Relaxed point defects in Ba4AlSi3 (Pmm2)

Each is one defect in a periodic cell, named by the atoms that it adds and removes. Nearby atoms may have rearranged, and its site needn't be the most stable one. Unless it was free, the lattice is the bulk crystal's, which may come from another functional.

One interstitial C atom (Al8Ba32CSi24, net moment 4.9 μB), relaxed in r2SCAN with the lattice free:
65
Lattice="-8.5819 -10.0838 0.0037 8.5765 0 12.3868 -17.153 20.1675 -24.7735" pbc="T T T"
Si -21.215 12.602 -22.516
Si -17.161 17.731 -22.434
Ba -21.481 7.607 -18.806
Ba -17.158 12.602 -18.83
Si -19.311 10.089 -17.765
Si -15.013 15.13 -17.783
Al -17.162 10.1 -16.352
Al -12.859 15.155 -16.359
Ba -14.976 12.602 -15.273
Ba -15.035 7.595 -15.191
Ba -10.737 12.602 -15.196
Ba -10.709 17.689 -15.208
Ba -12.736 9.998 -12.483
Ba -12.736 15.207 -12.483
Ba -17.13 5.103 -12.396
Ba -12.921 5.072 -12.385
Si -10.595 12.602 -11.472
Si -15.061 2.519 -11.431
Si -10.714 7.518 -11.423
Si -15.03 7.65 -11.425
Si -12.896 7.602 -10.05
Si -8.55 12.602 -10.066
Si -13.018 2.519 -10.028
Si -8.585 7.474 -10.047
Ba -6.48 10.022 -9.076
Ba -10.694 10.056 -9.09
Ba -6.48 15.183 -9.076
Ba -10.873 5.117 -8.987
Ba -12.904 -2.57 -6.419
Ba -12.867 2.519 -6.425
Ba -8.574 7.534 -6.422
Ba -8.62 2.519 -6.344
Si -10.732 -0.027 -5.365
Si -6.446 5.024 -5.377
Si -10.732 5.064 -5.365
Si -6.437 10.075 -5.397
Al -4.311 5.041 -3.951
Al -4.283 10.05 -3.972
Al -8.59 -0.019 -3.933
Al -8.59 5.056 -3.933
Ba -6.458 -2.558 -2.804
Ba -6.452 2.519 -2.804
Ba -2.178 2.519 -2.842
Ba -2.132 7.516 -2.821
Ba -8.553 -0.066 -0.009
Ba -4.344 -0.035 0.002
Ba -0.003 0.194 0.072
Ba -0.003 4.843 0.072
Si -6 -7.565 0.743
Si -6.453 -2.612 0.961
Si -2.137 -2.481 0.963
Si -2.402 2.519 1.009
C 1.071 2.519 1.679
Si -4.32 -2.565 2.336
Si -0.483 2.519 2.542
Ba 2.121 0.191 3.23
Ba 2.121 4.847 3.23
Ba -2.117 -5.019 3.297
Ba -2.297 -0.08 3.4
Ba -4.276 -7.565 5.989
Ba 0.003 -2.497 5.965
Si -2.158 -5.052 7.009
Si 2.131 0.013 7.009
Al -0.009 -5.063 8.421
Al 4.265 -0.003 8.436
